Relaxed surfaces of Co2O3 (I41/amd)

Miller indices refer to the conventional cell with roughly a = 5.7 Å, c = 24.0 Å. A slab's termination, or an adsorbate's site, needn't be the most stable one. Unless it was free, the lattice is the bulk crystal's, which may come from another functional.

A (001) slab (32 Co and 48 O atoms, net moment 10 μB), relaxed in r2SCAN+U:
80
Lattice="5.709 5.7091 0 -5.7092 5.7091 0 0 0 24.2923" pbc="T T F"
O -0.002 3.081 7.034
O 0.001 5.478 7.039
O -0.004 8.791 7.025
O -0.001 11.184 7.021
Co -1.405 4.28 7.212
Co 1.4 4.279 7.217
Co -1.403 9.984 7.211
Co 1.395 9.99 7.211
O 2.855 3.044 7.316
O -2.856 3.05 7.312
O -2.859 5.514 7.312
O 2.858 5.51 7.313
Co 0.005 1.42 7.928
Co -0.005 7.136 7.93
O -4.118 4.282 9.126
O -1.595 4.285 9.118
O 1.589 4.283 9.126
O 4.116 4.28 9.125
Co -2.859 5.713 9.149
Co 2.851 5.718 9.148
Co 2.851 8.551 9.147
O -4.143 7.132 9.201
O -1.575 7.135 9.2
O 1.566 7.137 9.199
O 4.13 7.134 9.193
Co -2.858 8.552 9.156
Co -0.008 4.283 10.247
Co -0.004 9.987 10.248
O -2.86 5.91 10.964
O 2.848 5.908 10.966
O -2.863 8.366 10.97
O 2.85 8.366 10.965
Co -4.284 7.132 11.126
Co -1.434 7.134 11.131
Co 1.43 7.138 11.127
Co 4.273 7.136 11.128
O -0.008 0.167 11.272
O -0.006 2.683 11.271
O -0.001 5.878 11.273
O -0.003 8.393 11.277
O -1.265 1.427 13.023
O 1.253 1.425 13.022
O -1.26 7.134 13.027
O 1.258 7.135 13.023
Co -0.003 2.856 13.168
Co 0.001 5.705 13.168
Co 5.702 5.705 13.169
Co -0.003 8.566 13.172
O -1.23 4.281 13.327
O 1.228 4.28 13.332
O -1.235 9.989 13.33
O 1.224 9.994 13.332
Co -2.862 7.141 14.045
Co 2.85 7.137 14.051
O -0.005 2.998 15.1
Co -1.422 4.282 15.139
Co 1.415 4.28 15.15
Co 4.284 4.284 15.144
O -0.004 5.563 15.096
O -0.005 8.711 15.103
Co 1.409 9.993 15.149
O -0.009 11.276 15.1
O -2.859 3.021 15.171
O 2.848 3.02 15.175
O -2.861 5.549 15.169
O 2.847 5.544 15.172
Co -0.004 1.428 16.375
Co -0.003 7.129 16.368
O -4.088 4.281 16.982
O -1.627 4.284 16.978
O 1.615 4.284 16.984
O 4.083 4.285 16.983
Co -2.856 5.738 17.084
Co 2.85 5.739 17.081
Co -2.857 8.536 17.084
Co 2.852 8.539 17.084
O -4.054 7.138 17.274
O -1.659 7.133 17.271
O 1.653 7.136 17.269
O 4.048 7.139 17.272

A (001) slab (32 Co and 48 O atoms, net moment 14 μB), relaxed in r2SCAN+U:
80
Lattice="5.709 5.7091 0 -5.7092 5.7091 0 0 0 24.2923" pbc="T T F"
O -0.007 5.538 6.943
O -0.008 11.244 6.934
O -0.008 3.101 6.967
O -0.005 8.807 6.967
Co -1.415 4.318 7.148
Co 1.401 4.318 7.144
Co 4.299 4.312 7.144
Co -4.31 4.317 7.15
O -2.865 3.084 7.345
O 2.85 3.082 7.34
O -2.867 5.531 7.268
O 2.858 5.529 7.265
Co -0.01 1.457 7.937
Co -0.01 7.171 7.947
O -1.574 4.255 9.232
O 1.557 4.256 9.223
Co -2.862 5.7 9.188
Co 2.847 5.701 9.184
O -4.146 7.149 9.21
O -1.583 7.146 9.206
O 1.568 7.148 9.205
O 4.131 7.148 9.212
Co -2.863 8.546 9.183
Co 2.848 8.547 9.189
O -4.147 4.254 9.258
O 4.129 4.254 9.257
Co 0 4.265 10.257
Co -0.009 9.966 10.252
O -2.862 5.913 11.039
O 2.844 5.908 11.032
O 2.849 8.349 11.009
O -2.867 8.354 11.003
Co -4.266 7.132 11.128
Co -1.462 7.133 11.127
Co 1.444 7.126 11.126
Co 4.248 7.125 11.129
O -0.005 0.14 11.223
O -0.014 5.849 11.248
O -0.005 8.403 11.223
O -0.015 2.701 11.268
O -1.27 1.385 13.029
O 1.251 1.402 13.033
O 1.242 7.136 13.024
O -1.265 7.152 13.022
Co -0.011 2.862 13.179
Co -0.012 5.685 13.17
Co -0.01 8.588 13.15
Co -0.005 11.378 13.166
O -1.237 4.273 13.306
O 1.207 4.269 13.266
O -1.235 10.025 13.256
O 1.215 10.025 13.26
Co -2.849 7.137 14.061
Co 2.832 7.115 14.058
O -2.856 3.014 15.091
O -0.024 2.993 15.099
O 2.841 3.02 15.111
Co -1.439 4.273 15.113
Co 1.422 4.274 15.122
Co 4.271 4.277 15.121
O -2.847 5.531 15.098
O 2.837 5.532 15.122
O -0.022 5.561 15.091
O -0.009 8.705 15.069
Co 1.426 9.985 15.127
O -0.007 11.268 15.08
Co 0.004 1.413 16.342
Co 0.005 7.149 16.319
O -4.049 4.271 17.013
O -1.606 4.268 17.004
O 1.652 4.273 17.022
O 4.104 4.274 17.038
Co -2.827 5.726 17.139
Co 2.876 5.712 17.125
Co -2.825 8.543 17.124
Co 2.875 8.527 17.138
O -4.056 7.134 17.293
O -1.612 7.14 17.344
O 1.642 7.116 17.293
O 4.086 7.114 17.349

A (001) slab with H2O added as an adsorbate (32 Co, 2 H and 49 O atoms, net moment 16 μB), relaxed in r2SCAN+U with the first 26 atoms held:
83
Lattice="5.709 5.7091 0 -5.7092 5.7091 0 0 0 24.2923" pbc="T T F"
O -0.006 3.038 5.63
O -0.006 8.746 5.628
O -0.007 5.475 5.675
O -0.008 11.182 5.675
Co -1.411 4.253 5.84
Co 1.396 4.254 5.84
Co -1.412 9.96 5.838
Co 1.395 9.962 5.84
O -2.863 3.027 6.02
O 2.844 3.025 6.02
O -2.861 5.483 6.031
O 2.85 5.483 6.03
Co -0.006 1.41 6.65
Co -0.008 7.12 6.653
Co -2.863 2.865 7.91
Co 2.849 2.866 7.909
O -4.11 4.286 7.922
O -1.611 4.284 7.92
O 1.602 4.292 7.924
O 4.1 4.279 7.917
Co -2.862 5.702 7.898
Co 2.845 5.703 7.898
O -4.149 7.141 7.92
O -1.576 7.136 7.923
O 1.555 7.144 7.926
O 4.13 7.135 7.916
Co -0.007 4.289 8.993
Co -0.008 9.994 8.993
O -2.864 5.913 9.713
O 2.842 5.913 9.712
O -2.859 8.364 9.708
O 2.848 8.364 9.708
Co 1.421 1.431 9.865
Co -1.438 7.138 9.869
Co 1.422 7.14 9.868
Co 4.272 7.137 9.865
O -0.007 0.17 10.019
O -0.009 2.688 10.017
O -0.007 5.88 10.024
O -0.009 8.397 10.023
O -1.266 1.428 11.76
O 1.25 1.432 11.761
O -1.266 7.137 11.768
O 1.249 7.14 11.765
Co -0.01 2.86 11.916
Co -0.006 5.709 11.918
Co 5.702 5.709 11.916
Co -0.012 8.568 11.92
O -1.233 4.29 12.069
O 1.219 4.272 12.076
O -1.238 10 12.069
O 1.213 9.989 12.078
Co -2.869 7.15 12.794
Co 2.845 7.136 12.787
O -2.873 3.041 13.855
O -0.023 3 13.864
O 2.833 3.042 13.875
Co -4.283 4.285 13.885
Co -1.45 4.287 13.868
Co 1.431 4.281 13.889
Co 4.257 4.293 13.874
O -2.86 5.527 13.852
O 2.857 5.528 13.86
O -0.004 5.567 13.864
O -0.02 8.717 13.872
O -0.005 11.284 13.858
Co 0.004 1.43 15.136
Co 0.002 7.137 15.135
O -4.07 4.294 15.752
O -1.606 4.287 15.772
O 1.626 4.321 15.756
O 4.109 4.303 15.77
Co -2.832 2.836 15.929
Co -2.831 5.749 15.923
Co 2.879 5.752 15.944
Co 2.859 2.871 16.008
O -4.067 7.134 16.117
O 1.65 7.146 16.106
O -1.606 7.132 16.171
O 4.099 7.153 16.166
O -2.722 8.67 18.233
H -1.939 8.102 18.277
H 2.25 2.374 18.443

A (001) slab with H2O added as an adsorbate (32 Co, 2 H and 49 O atoms, net moment 16 μB), relaxed in r2SCAN+U with the first 26 atoms held:
83
Lattice="5.709 5.7091 0 -5.7092 5.7091 0 0 0 24.2923" pbc="T T F"
O -0.006 3.038 5.63
O -0.006 8.746 5.628
O -0.007 5.475 5.675
O -0.008 11.182 5.675
Co -1.411 4.253 5.84
Co 1.396 4.254 5.84
Co -1.412 9.96 5.838
Co 1.395 9.962 5.84
O -2.863 3.027 6.02
O 2.844 3.025 6.02
O -2.861 5.483 6.031
O 2.85 5.483 6.03
Co -0.006 1.41 6.65
Co -0.008 7.12 6.653
Co -2.863 2.865 7.91
Co 2.849 2.866 7.909
O -4.11 4.286 7.922
O -1.611 4.284 7.92
O 1.602 4.292 7.924
O 4.1 4.279 7.917
Co -2.862 5.702 7.898
Co 2.845 5.703 7.898
O -4.149 7.141 7.92
O -1.576 7.136 7.923
O 1.555 7.144 7.926
O 4.13 7.135 7.916
Co -0.008 4.286 9.003
Co -0.008 10.003 8.982
O -2.858 5.914 9.711
O 2.837 5.916 9.713
O -2.86 8.363 9.706
O 2.848 8.364 9.705
Co 1.422 1.428 9.869
Co -1.441 7.138 9.865
Co 1.422 7.143 9.862
Co 4.274 7.138 9.869
O -0.007 0.171 10.013
O -0.005 2.681 10.017
O -0.007 5.886 10.017
O -0.012 8.404 10.014
O -1.26 1.415 11.769
O 1.26 1.413 11.763
O -1.271 7.162 11.773
O 1.251 7.168 11.758
Co -0.004 2.863 11.923
Co -0.003 5.684 11.919
Co -0.014 8.578 11.914
Co -0.005 11.401 11.906
O -1.227 4.279 12.042
O -1.235 9.935 12.041
O 1.224 9.943 12.038
O 1.24 4.279 12.068
Co -2.876 7.149 12.829
Co 2.852 7.132 12.801
O 0.015 5.556 13.835
O 0.007 8.697 13.836
O 0.013 11.26 13.842
O -2.883 3.044 13.853
O 0.016 3 13.869
Co -4.272 4.272 13.887
Co -1.429 4.28 13.893
Co 1.428 4.275 13.893
Co 4.278 4.277 13.914
O -2.862 5.537 13.885
O 2.824 5.509 13.855
O 2.864 2.98 14.034
Co 0.127 7.125 15.004
Co 0.008 1.417 15.109
O -4.114 4.281 15.738
O 1.616 4.292 15.762
O 4.088 4.321 15.812
O -1.66 4.289 15.858
Co -2.855 5.701 15.898
Co 2.876 5.757 15.941
Co 2.866 8.531 15.926
Co 2.821 2.926 15.971
O -4.025 7.119 16.023
O 4.1 7.147 16.135
O -1.526 7.176 16.13
O 1.64 7.139 16.153
H -1.299 7.333 17.06
O 2.846 3.039 17.759
H 2.223 2.356 18.048

A (001) slab with H2O added as an adsorbate (32 Co, 2 H and 49 O atoms, net moment 18 μB), relaxed in r2SCAN+U with the first 26 atoms held:
83
Lattice="5.709 5.7091 0 -5.7092 5.7091 0 0 0 24.2923" pbc="T T F"
O -0.006 3.038 5.63
O -0.006 8.746 5.628
O -0.007 5.475 5.675
O -0.008 11.182 5.675
Co -1.411 4.253 5.84
Co 1.396 4.254 5.84
Co -1.412 9.96 5.838
Co 1.395 9.962 5.84
O -2.863 3.027 6.02
O 2.844 3.025 6.02
O -2.861 5.483 6.031
O 2.85 5.483 6.03
Co -0.006 1.41 6.65
Co -0.008 7.12 6.653
Co -2.863 2.865 7.91
Co 2.849 2.866 7.909
O -4.11 4.286 7.922
O -1.611 4.284 7.92
O 1.602 4.292 7.924
O 4.1 4.279 7.917
Co -2.862 5.702 7.898
Co 2.845 5.703 7.898
O -4.149 7.141 7.92
O -1.576 7.136 7.923
O 1.555 7.144 7.926
O 4.13 7.135 7.916
Co -0.006 4.284 8.992
Co -0.008 9.996 8.993
O -2.865 5.912 9.712
O 2.843 5.915 9.711
O -2.859 8.364 9.709
O 2.849 8.364 9.708
Co 1.425 1.43 9.87
Co -1.44 7.137 9.868
Co 1.419 7.14 9.863
Co 4.274 7.138 9.866
O -0.004 0.171 10.022
O -0.004 2.687 10.024
O -0.009 5.88 10.015
O -0.014 8.396 10.016
O -1.26 1.427 11.762
O 1.258 1.43 11.777
O -1.272 7.135 11.769
O 1.244 7.139 11.753
Co -0.005 2.858 11.923
Co -0.006 5.704 11.906
Co 5.701 5.707 11.917
Co -0.014 8.573 11.913
O -1.239 4.292 12.059
O 1.225 4.266 12.08
O -1.249 9.978 12.069
O 1.219 9.982 12.065
Co 2.84 7.137 12.768
Co -2.863 7.177 12.828
O -2.882 3.042 13.848
O 0 5.573 13.834
O -0.011 8.703 13.846
O -0.021 3.011 13.877
O 2.849 3.068 13.942
Co -4.279 4.277 13.871
Co -1.444 4.291 13.859
Co 1.435 4.303 13.895
Co 4.252 4.292 13.886
O -2.833 5.524 13.864
O 2.839 5.554 13.86
O -0.002 11.262 13.86
Co 0.104 7.136 15.044
Co 0.005 1.417 15.127
O -4.089 4.292 15.745
O 4.111 4.373 15.74
O -1.595 4.278 15.782
O 1.573 4.443 15.763
Co -2.827 2.842 15.933
Co -2.846 5.686 15.943
Co 2.879 5.791 15.943
O -4.006 7.103 15.938
O 1.651 7.182 16.164
O 4.11 7.173 16.16
Co 2.779 2.972 16.251
O -1.474 7.071 16.255
H -1.208 7.114 17.185
O -2.771 8.616 18.072
H 2.162 3.172 18.576

A (001) slab with H2O added as an adsorbate (32 Co, 2 H and 49 O atoms, net moment 14 μB), relaxed in r2SCAN+U with the first 26 atoms held:
83
Lattice="5.709 5.7091 0 -5.7092 5.7091 0 0 0 24.2923" pbc="T T F"
O -0.006 3.038 5.63
O -0.006 8.746 5.628
O -0.007 5.475 5.675
O -0.008 11.182 5.675
Co -1.411 4.253 5.84
Co 1.396 4.254 5.84
Co -1.412 9.96 5.838
Co 1.395 9.962 5.84
O -2.863 3.027 6.02
O 2.844 3.025 6.02
O -2.861 5.483 6.031
O 2.85 5.483 6.03
Co -0.006 1.41 6.65
Co -0.008 7.12 6.653
Co -2.863 2.865 7.91
Co 2.849 2.866 7.909
O -4.11 4.286 7.922
O -1.611 4.284 7.92
O 1.602 4.292 7.924
O 4.1 4.279 7.917
Co -2.862 5.702 7.898
Co 2.845 5.703 7.898
O -4.149 7.141 7.92
O -1.576 7.136 7.923
O 1.555 7.144 7.926
O 4.13 7.135 7.916
Co -0.006 4.285 8.993
Co -0.008 9.996 8.993
O -2.865 5.913 9.713
O 2.845 5.914 9.711
O -2.858 8.364 9.708
O 2.848 8.364 9.708
Co 1.425 1.431 9.869
Co -1.438 7.137 9.868
Co 1.421 7.138 9.864
Co 4.274 7.138 9.867
O -0.004 0.172 10.022
O -0.005 2.688 10.026
O -0.008 5.878 10.017
O -0.01 8.394 10.014
O -1.261 1.428 11.767
O 1.259 1.432 11.774
O -1.268 7.138 11.765
O 1.248 7.135 11.755
Co -0.004 2.858 11.924
Co -0.005 5.7 11.912
Co 5.703 5.708 11.916
Co -0.008 8.57 11.91
O -1.236 4.29 12.069
O 1.229 4.281 12.076
O -1.241 9.974 12.067
O 1.222 9.985 12.066
Co 2.84 7.133 12.775
Co -2.858 7.163 12.813
O -2.88 3.04 13.849
O 2.829 5.524 13.845
O -0.011 5.578 13.842
O -0.001 8.706 13.843
O -0.015 3.018 13.886
Co -4.276 4.277 13.874
Co -1.448 4.293 13.87
Co 1.429 4.294 13.906
Co 4.268 4.29 13.882
O -2.841 5.527 13.869
O -0.004 11.269 13.858
O 2.872 3.017 13.982
Co 0 1.421 15.141
Co 0.097 7.142 15.055
O -4.095 4.284 15.74
O 4.12 4.355 15.73
O -1.621 4.279 15.785
O 1.62 4.311 15.752
Co -2.861 5.709 15.935
Co 2.87 8.53 15.932
Co 2.862 2.908 15.954
Co 2.875 5.737 15.961
O -4.021 7.117 15.98
O 1.65 7.144 16.148
O -1.531 7.142 16.183
O 4.094 7.149 16.154
H -1.445 7.379 17.133
O 3.013 3.015 17.77
H 2.189 2.69 18.154

A (001) slab with H2O added as an adsorbate (32 Co, 2 H and 49 O atoms, net moment 16 μB), relaxed in r2SCAN+U with the first 26 atoms held:
83
Lattice="5.709 5.7091 0 -5.7092 5.7091 0 0 0 24.2923" pbc="T T F"
O -0.006 3.038 5.63
O -0.006 8.746 5.628
O -0.007 5.475 5.675
O -0.008 11.182 5.675
Co -1.411 4.253 5.84
Co 1.396 4.254 5.84
Co -1.412 9.96 5.838
Co 1.395 9.962 5.84
O -2.863 3.027 6.02
O 2.844 3.025 6.02
O -2.861 5.483 6.031
O 2.85 5.483 6.03
Co -0.006 1.41 6.65
Co -0.008 7.12 6.653
Co -2.863 2.865 7.91
Co 2.849 2.866 7.909
O -4.11 4.286 7.922
O -1.611 4.284 7.92
O 1.602 4.292 7.924
O 4.1 4.279 7.917
Co -2.862 5.702 7.898
Co 2.845 5.703 7.898
O -4.149 7.141 7.92
O -1.576 7.136 7.923
O 1.555 7.144 7.926
O 4.13 7.135 7.916
Co -0.008 4.281 8.983
Co -0.009 9.996 9.003
O -2.864 5.914 9.71
O 2.846 5.914 9.71
O -2.851 8.364 9.708
O 2.841 8.362 9.709
Co 1.424 1.433 9.869
Co -1.44 7.135 9.866
Co 1.423 7.135 9.862
Co 4.276 7.14 9.869
O -0.003 0.179 10.014
O -0.004 2.689 10.014
O -0.008 5.87 10.02
O -0.009 8.388 10.013
O -1.256 1.445 11.767
O 1.265 1.453 11.765
O -1.27 7.116 11.773
O 1.254 7.107 11.758
Co 0.002 2.875 11.909
Co -0.008 5.699 11.919
Co -0.006 8.589 11.916
Co -0.004 11.41 11.916
O -1.223 4.334 12.038
O -1.235 9.987 12.039
O 1.238 4.329 12.063
O 1.228 9.988 12.05
Co 2.855 7.14 12.798
Co -2.872 7.167 12.836
O -2.873 3.053 13.85
O 0.007 5.582 13.843
O 0.016 8.721 13.834
O 0.016 11.278 13.848
O 0.015 3.023 13.854
Co -4.269 4.293 13.871
Co -1.431 4.297 13.896
Co 1.431 4.293 13.919
Co 4.287 4.293 13.9
O -2.851 5.549 13.883
O 2.818 5.521 13.856
O 2.864 3.007 14.032
Co 0.12 7.172 15.014
Co 0 1.436 15.088
O -4.093 4.292 15.748
O -1.636 4.294 15.839
O 1.599 4.294 15.778
O 4.069 4.321 15.813
Co -2.844 5.711 15.901
Co 2.873 5.767 15.92
O -3.998 7.156 15.897
Co 2.871 8.544 15.923
Co 2.845 2.922 15.985
O 4.1 7.153 16.119
O 1.642 7.149 16.157
O -1.514 7.178 16.175
H -1.27 7.276 17.107
O 2.839 2.982 17.756
H 2.039 3.457 18.018

A (001) slab with H2O added as an adsorbate (32 Co, 2 H and 49 O atoms, net moment 14 μB), relaxed in r2SCAN+U with the first 26 atoms held:
83
Lattice="5.709 5.7091 0 -5.7092 5.7091 0 0 0 24.2923" pbc="T T F"
O -0.006 3.038 5.63
O -0.006 8.746 5.628
O -0.007 5.475 5.675
O -0.008 11.182 5.675
Co -1.411 4.253 5.84
Co 1.396 4.254 5.84
Co -1.412 9.96 5.838
Co 1.395 9.962 5.84
O -2.863 3.027 6.02
O 2.844 3.025 6.02
O -2.861 5.483 6.031
O 2.85 5.483 6.03
Co -0.006 1.41 6.65
Co -0.008 7.12 6.653
Co -2.863 2.865 7.91
Co 2.849 2.866 7.909
O -4.11 4.286 7.922
O -1.611 4.284 7.92
O 1.602 4.292 7.924
O 4.1 4.279 7.917
Co -2.862 5.702 7.898
Co 2.845 5.703 7.898
O -4.149 7.141 7.92
O -1.576 7.136 7.923
O 1.555 7.144 7.926
O 4.13 7.135 7.916
Co -0.007 4.288 8.993
Co -0.008 9.994 8.993
O -2.864 5.912 9.712
O 2.844 5.914 9.712
O -2.858 8.364 9.708
O 2.849 8.365 9.708
Co 1.424 1.429 9.866
Co -1.438 7.137 9.869
Co 1.422 7.14 9.866
Co 4.274 7.139 9.865
O -0.006 0.17 10.018
O -0.004 2.687 10.02
O -0.006 5.88 10.02
O -0.01 8.396 10.022
O -1.262 1.43 11.761
O 1.258 1.43 11.766
O -1.268 7.138 11.769
O 1.25 7.138 11.761
Co -0.001 2.856 11.917
Co -0.002 5.703 11.916
Co 5.7 5.706 11.914
Co -0.011 8.565 11.918
O -1.225 4.283 12.063
O 1.232 4.279 12.083
O -1.242 9.987 12.078
O 1.212 9.993 12.071
Co 2.845 7.137 12.781
Co -2.863 7.162 12.807
O -2.862 5.517 13.833
O 2.844 5.516 13.84
O -0.012 5.575 13.846
O -0.011 11.288 13.846
O -2.866 3.037 13.851
O -0.012 3.01 13.872
Co -4.278 4.286 13.876
Co -1.449 4.284 13.862
Co 1.42 4.291 13.907
Co 4.273 4.293 13.89
O -0.004 8.72 13.869
O 2.853 2.999 14.005
Co -0.007 1.424 15.129
Co 0.012 7.136 15.119
O -4.076 4.282 15.743
O -1.608 4.281 15.759
O 1.624 4.319 15.753
O 4.102 4.328 15.754
Co -2.833 2.839 15.927
Co 2.863 2.886 15.908
Co -2.843 5.75 15.894
Co 2.871 5.761 15.932
O -4.062 7.135 16.055
O -1.624 7.134 16.084
O 1.645 7.154 16.11
O 4.093 7.15 16.163
O 2.888 2.938 17.88
H -2.069 8.039 17.99
H 2.103 2.4 18.067

A (001) slab with NH3 added as an adsorbate (32 Co, 3 H, 1 N and 48 O atoms, net moment 16 μB), relaxed in r2SCAN+U with the first 26 atoms held:
84
Lattice="5.709 5.7091 0 -5.7092 5.7091 0 0 0 24.2923" pbc="T T F"
O -0.006 3.038 5.63
O -0.006 8.746 5.628
O -0.007 5.475 5.675
O -0.008 11.182 5.675
Co -1.411 4.253 5.84
Co 1.396 4.254 5.84
Co -1.412 9.96 5.838
Co 1.395 9.962 5.84
O -2.863 3.027 6.02
O 2.844 3.025 6.02
O -2.861 5.483 6.031
O 2.85 5.483 6.03
Co -0.006 1.41 6.65
Co -0.008 7.12 6.653
Co -2.863 2.865 7.91
Co 2.849 2.866 7.909
O -4.11 4.286 7.922
O -1.611 4.284 7.92
O 1.602 4.292 7.924
O 4.1 4.279 7.917
Co -2.862 5.702 7.898
Co 2.845 5.703 7.898
O -4.149 7.141 7.92
O -1.576 7.136 7.923
O 1.555 7.144 7.926
O 4.13 7.135 7.916
Co -0.009 4.292 8.995
Co -0.008 9.993 8.99
O -2.863 5.913 9.711
O 2.842 5.914 9.714
O -2.858 8.364 9.708
O 2.85 8.364 9.706
Co 1.423 1.43 9.864
Co -1.438 7.135 9.871
Co 1.423 7.141 9.868
Co 4.274 7.139 9.863
O -0.005 0.17 10.017
O -0.006 2.687 10.009
O -0.005 5.882 10.024
O -0.009 8.397 10.025
O -1.262 1.433 11.761
O 1.253 1.425 11.762
O -1.265 7.133 11.774
O 1.254 7.147 11.765
Co -0.013 2.879 11.908
Co -0.006 5.702 11.922
Co 5.706 5.708 11.907
Co -0.006 8.565 11.917
O -1.245 4.303 12.054
O 1.229 4.277 12.073
O -1.239 10.003 12.054
O 1.228 9.993 12.094
Co -2.867 7.097 12.797
Co 2.847 7.151 12.784
O -0.007 3.01 13.839
Co 4.26 4.287 13.849
O -0.012 11.268 13.845
O -2.88 3.043 13.875
O 2.827 3.025 13.854
Co -1.432 4.295 13.904
Co 1.425 4.282 13.872
O 2.875 5.522 13.856
O 0.028 5.563 13.876
O -0.018 8.712 13.866
Co 1.425 9.983 13.906
O -2.898 5.58 14.023
Co -0.114 1.437 14.992
Co 0.014 7.128 15.121
O 4.121 4.288 15.749
O -4.086 4.236 15.797
O -1.639 4.262 15.834
O 1.66 4.288 15.791
Co 2.875 5.736 15.942
Co 2.851 8.499 15.928
Co -2.833 8.57 15.888
Co -2.822 5.633 15.983
O -1.663 7.156 16.022
O -4.172 7.141 16.098
O 1.636 7.103 16.147
O 4.094 7.129 16.172
H -4.333 6.963 17.044
N -2.956 5.636 17.811
H -3.127 4.704 18.174
H -2.075 5.972 18.192

A (001) slab with NH3 added as an adsorbate (32 Co, 3 H, 1 N and 48 O atoms, net moment 18 μB), relaxed in r2SCAN+U with the first 26 atoms held:
84
Lattice="5.709 5.7091 0 -5.7092 5.7091 0 0 0 24.2923" pbc="T T F"
O -0.006 3.038 5.63
O -0.006 8.746 5.628
O -0.007 5.475 5.675
O -0.008 11.182 5.675
Co -1.411 4.253 5.84
Co 1.396 4.254 5.84
Co -1.412 9.96 5.838
Co 1.395 9.962 5.84
O -2.863 3.027 6.02
O 2.844 3.025 6.02
O -2.861 5.483 6.031
O 2.85 5.483 6.03
Co -0.006 1.41 6.65
Co -0.008 7.12 6.653
Co -2.863 2.865 7.91
Co 2.849 2.866 7.909
O -4.11 4.286 7.922
O -1.611 4.284 7.92
O 1.602 4.292 7.924
O 4.1 4.279 7.917
Co -2.862 5.702 7.898
Co 2.845 5.703 7.898
O -4.149 7.141 7.92
O -1.576 7.136 7.923
O 1.555 7.144 7.926
O 4.13 7.135 7.916
Co -0.007 4.291 8.993
Co -0.008 9.996 8.993
O -2.865 5.913 9.713
O 2.842 5.912 9.713
O -2.859 8.365 9.708
O 2.848 8.362 9.708
Co 1.423 1.432 9.866
Co -1.439 7.138 9.87
Co 1.42 7.139 9.867
Co 4.274 7.137 9.864
O -0.003 0.171 10.021
O -0.008 2.687 10.013
O -0.011 5.88 10.026
O -0.01 8.397 10.02
O -1.262 1.429 11.758
O 1.255 1.435 11.765
O -1.271 7.139 11.772
O 1.245 7.14 11.762
Co 0 0.003 11.918
Co -0.012 2.863 11.912
Co -0.012 5.708 11.923
Co -0.01 8.57 11.915
O -1.249 4.308 12.077
O 1.214 4.277 12.067
O -1.23 10.009 12.062
O 1.223 9.997 12.085
Co -2.867 7.105 12.811
Co 2.844 7.128 12.772
O -2.884 3.024 13.842
O -0.018 2.994 13.846
O 2.828 3.049 13.836
Co -1.444 4.269 13.888
Co 1.425 4.281 13.877
Co 4.259 4.295 13.859
O -2.849 5.518 13.949
O 2.859 5.525 13.854
O 0.003 5.561 13.872
O -0.024 8.711 13.854
Co 1.424 9.974 13.897
O -0.001 11.28 13.866
Co -0.004 1.44 15.132
Co 0.012 7.147 15.127
O -1.57 4.166 15.746
O -4.095 4.195 15.757
O 1.628 4.309 15.754
O 4.111 4.289 15.766
Co 2.881 5.726 15.937
Co 2.88 8.481 15.91
Co -2.845 8.569 15.911
Co -2.846 5.713 16.041
O 1.643 7.105 16.132
O -4.08 7.203 16.1
O -1.612 7.191 16.12
O 4.104 7.113 16.191
N -2.841 5.372 18.141
H -3.59 4.749 18.421
H -1.954 4.988 18.445
H -2.983 6.268 18.592

A (001) slab with NH3 added as an adsorbate (32 Co, 3 H, 1 N and 48 O atoms, net moment 16 μB), relaxed in r2SCAN+U with the first 26 atoms held:
84
Lattice="5.709 5.7091 0 -5.7092 5.7091 0 0 0 24.2923" pbc="T T F"
O -0.006 3.038 5.63
O -0.006 8.746 5.628
O -0.007 5.475 5.675
O -0.008 11.182 5.675
Co -1.411 4.253 5.84
Co 1.396 4.254 5.84
Co -1.412 9.96 5.838
Co 1.395 9.962 5.84
O -2.863 3.027 6.02
O 2.844 3.025 6.02
O -2.861 5.483 6.031
O 2.85 5.483 6.03
Co -0.006 1.41 6.65
Co -0.008 7.12 6.653
Co -2.863 2.865 7.91
Co 2.849 2.866 7.909
O -4.11 4.286 7.922
O -1.611 4.284 7.92
O 1.602 4.292 7.924
O 4.1 4.279 7.917
Co -2.862 5.702 7.898
Co 2.845 5.703 7.898
O -4.149 7.141 7.92
O -1.576 7.136 7.923
O 1.555 7.144 7.926
O 4.13 7.135 7.916
Co -0.009 4.289 8.996
Co -0.008 9.995 8.989
O -2.863 5.912 9.71
O 2.842 5.914 9.714
O -2.859 8.363 9.709
O 2.85 8.364 9.706
Co 1.424 1.429 9.865
Co -1.438 7.135 9.869
Co 1.422 7.141 9.867
Co 4.273 7.139 9.865
O -0.006 0.169 10.022
O -0.005 2.685 10.012
O -0.006 5.882 10.019
O -0.01 8.398 10.022
O -1.263 1.432 11.764
O 1.257 1.422 11.764
O -1.265 7.133 11.771
O 1.252 7.148 11.762
Co -0.003 0.007 11.913
Co -0.01 2.874 11.913
Co -0.006 5.699 11.917
Co -0.007 8.567 11.913
O -1.242 4.295 12.053
O 1.224 4.281 12.069
O -1.228 10.005 12.067
O 1.232 9.992 12.086
Co -2.863 7.101 12.797
Co 2.845 7.154 12.784
O 0.005 2.997 13.848
O 2.84 3.04 13.827
O -2.896 3.056 13.867
Co -1.423 4.283 13.901
Co 1.427 4.279 13.872
Co 4.255 4.287 13.851
O 2.86 5.531 13.859
O 0.025 5.557 13.865
O -0.022 8.709 13.856
Co 1.416 9.991 13.894
O -0.014 11.27 13.865
O -2.868 5.577 14.02
Co -0.005 1.439 15.087
Co 0.029 7.118 15.094
O -4.101 4.286 15.782
O -1.63 4.272 15.836
O 1.649 4.272 15.764
O 4.102 4.258 15.769
Co -2.855 5.666 15.931
Co 2.886 5.718 15.927
Co -2.837 8.51 15.857
Co 2.874 8.506 15.903
O -4.063 7.11 16.057
O -1.627 7.098 16.067
O 1.65 7.121 16.131
O 4.102 7.13 16.152
N -2.846 5.542 17.88
H -3.538 4.865 18.183
H -1.918 5.257 18.173
H -3.074 6.452 18.26
